Relaxed crystal structures

Y4Cu3WO12 (P21212), relaxed in r2SCAN+U:
{"group": "P2_12_12", "cell": {"a": 7.258, "b": 11.376, "c": 6.245}, "sites": [["Y", "4c", 0.0013, 0.2237, 0.0096], ["Y", "4c", 0.2437, 0.7313, 0.4994], ["Cu", "2a", 0, 0, 0.3282], ["Cu", "4c", 0.2438, 0.9963, 0.849], ["W", "2b", 0, 0.5, 0.6831], ["O", "2a", 0, 0, 0.0014], ["O", "2b", 0, 0.5, 0.9708], ["O", "4c", 0.0117, 0.8369, 0.3509], ["O", "4c", 0.0247, 0.332, 0.6765], ["O", "4c", 0.2154, 0.5188, 0.5361], ["O", "4c", 0.238, 0.6621, 0.1586], ["O", "4c", 0.2444, 0.3302, 0.1786]]}

CuO (C2/c), relaxed in HSE06:
{"group": "C2/c", "cell": {"a": 4.12, "b": 4.089, "c": 5.152, "beta": 92.43}, "sites": [["Cu", "4c", 0.25, 0.25, 0], ["O", "4e", 0, 0.4865, 0.25]]}

Y12Cu11WO28 (P1), relaxed in r2SCAN+U:
{"group": "P1", "cell": {"a": 7.12, "b": 7.121, "c": 17.203, "alpha": 84.05, "beta": 95.76, "gamma": 120.01}, "sites": [["W", "1a", 0.665, 0.3331, 0.0003], ["Cu", "1a", 0.1649, 0.321, 0.0009], ["Cu", "1a", 0.1626, 0.8386, 0.0008], ["Cu", "1a", 0.6791, 0.8362, -0.0018], ["O", "1a", 0, -0.0007, -0.0027], ["O", "1a", 0.5205, 0.0396, 0.008], ["O", "1a", 0.5189, 0.4781, 0.0071], ["O", "1a", 0.9556, 0.4802, 0.9885], ["O", "1a", 0.7077, 0.3273, 0.1129], ["O", "1a", 0.6258, 0.3409, 0.888], ["O", "1a", 0.1841, 0.3278, 0.1115], ["O", "1a", 0.1829, 0.7992, 0.1111], ["O", "1a", 0.6795, 0.8114, 0.1087], ["O", "1a", 0.1664, 0.3643, 0.8905], ["O", "1a", 0.1661, 0.8553, 0.8909], ["O", "1a", 0.6299, 0.8419, 0.8879], ["Y", "1a", 0.0269, 0.974, 0.1564], ["Y", "1a", 0.5279, 0.9676, 0.1666], ["Y", "1a", 0.5279, 0.4765, 0.1683], ["Y", "1a", 0.04, 0.4744, 0.1817], ["Y", "1a", 0.9756, 0.0254, 0.847], ["Y", "1a", 0.4652, 0.0215, 0.8215], ["Y", "1a", 0.4649, 0.5317, 0.8207], ["Y", "1a", 0.9776, 0.5287, 0.8376], ["O", "1a", 0.3712, 0.1286, 0.2241], ["O", "1a", 0.8693, 0.1196, 0.2269], ["O", "1a", 0.3853, 0.6357, 0.2314], ["O", "1a", 0.8707, 0.6366, 0.2277], ["Cu", "1a", 0.3928, 0.1135, 0.3318], ["Cu", "1a", 0.8818, 0.098, 0.3332], ["Cu", "1a", 0.4078, 0.619, 0.3376], ["Cu", "1a", 0.8816, 0.6163, 0.334], ["O", "1a", 0.4125, 0.0972, 0.4396], ["O", "1a", 0.9032, 0.0916, 0.4397], ["O", "1a", 0.4131, 0.594, 0.4436], ["O", "1a", 0.9017, 0.5901, 0.4405], ["Y", "1a", 0.0821, 0.4158, 0.4979], ["Y", "1a", 0.5849, 0.4155, 0.5038], ["Y", "1a", 0.0828, 0.9173, 0.4967], ["Y", "1a", 0.5852, 0.9175, 0.502], ["O", "1a", 0.254, 0.236, 0.5581], ["O", "1a", 0.7642, 0.2401, 0.5619], ["O", "1a", 0.2553, 0.7394, 0.5561], ["O", "1a", 0.7654, 0.7431, 0.5615], ["Cu", "1a", 0.2585, 0.2111, 0.6646], ["Cu", "1a", 0.7933, 0.2269, 0.6691], ["Cu", "1a", 0.2589, 0.7152, 0.6618], ["Cu", "1a", 0.7949, 0.7317, 0.6688], ["O", "1a", 0.2833, 0.1978, 0.7709], ["O", "1a", 0.8051, 0.2079, 0.7763], ["O", "1a", 0.2812, 0.6986, 0.7679], ["O", "1a", 0.8057, 0.7083, 0.776]]}

BaCu2O3 (P43212), relaxed in r2SCAN+U:
{"group": "P4_32_12", "cell": {"a": 5.696, "c": 10.238}, "sites": [["Ba", "4a", 0.2288, 0.2288, 0], ["Cu", "8b", 0.7464, 0.4142, 0.873], ["O", "4a", 0.6587, 0.6587, 0], ["O", "8b", 0.8346, 0.2655, 0.4987]]}

BaCu2O3 (Fddd), relaxed in r2SCAN+U:
{"group": "Fddd", "origin": 2, "cell": {"a": 8.061, "b": 8.156, "c": 10.507}, "sites": [["Ba", "8a", 0.125, 0.125, 0.125], ["Cu", "16d", 0.5, 0.5, 0.5], ["O", "8b", 0.125, 0.125, 0.625], ["O", "16g", 0.125, 0.125, 0.376]]}

BaCu2O3 (Pnma), relaxed in r2SCAN+U:
{"group": "Pnma", "cell": {"a": 5.701, "b": 5.668, "c": 10.256}, "sites": [["Ba", "4c", 0.4745, 0.25, 0.8809], ["Cu", "4a", 0, 0, 0], ["Cu", "4c", 0.3759, 0.25, 0.2536], ["O", "4c", 0.1353, 0.25, 0.1138], ["O", "4c", 0.6223, 0.25, 0.1263], ["O", "4c", 0.9841, 0.25, 0.8719]]}
